Relaxed crystal structures

Cu6GeWS8 (P63mc), relaxed in r2SCAN:
{"group": "P6_3mc", "cell": {"a": 7.516, "c": 12.354}, "sites": [["Cu", "6c", 0.1615, 0.8385, 0], ["Cu", "6c", 0.4968, 0.5032, 0.2487], ["Ge", "2a", 0, 0, 0.2471], ["W", "2b", "1/3", "2/3", 0.8762], ["S", "2a", 0, 0, 0.429], ["S", "2b", "1/3", "2/3", 0.6938], ["S", "6c", 0.164, 0.836, 0.1851], ["S", "6c", 0.4969, 0.5031, 0.9363]]}

CaCuSeF (P4/nmm), relaxed in r2SCAN:
{"group": "P4/nmm", "origin": 2, "cell": {"a": 3.885, "c": 8.652}, "sites": [["Ca", "2c", 0.25, 0.25, 0.3488], ["Cu", "2a", 0.75, 0.25, 0], ["Se", "2c", 0.25, 0.25, 0.8177], ["F", "2b", 0.75, 0.25, 0.5]]}
